Relaxed crystal structures

TaC (I41md), relaxed in r2SCAN:
{"group": "I4_1md", "cell": {"a": 2.941, "c": 10.601}, "sites": [["Ta", "4a", 0, 0, 0], ["C", "4a", 0, 0, 0.4068]]}

MoC (Pm-3m), relaxed in r2SCAN:
{"group": "Pm-3m", "cell": {"a": 4.199}, "sites": [["Mo", "3c", 0, 0.5, 0.5], ["C", "3d", 0.5, 0, 0]]}

TcC (Pm-3m), relaxed in r2SCAN:
{"group": "Pm-3m", "cell": {"a": 4.094}, "sites": [["Tc", "3c", 0, 0.5, 0.5], ["C", "3d", 0.5, 0, 0]]}

TcC (I41md), relaxed in r2SCAN:
{"group": "I4_1md", "cell": {"a": 2.804, "c": 9.957}, "sites": [["Tc", "4a", 0, 0, 0], ["C", "4a", 0, 0, 0.42]]}
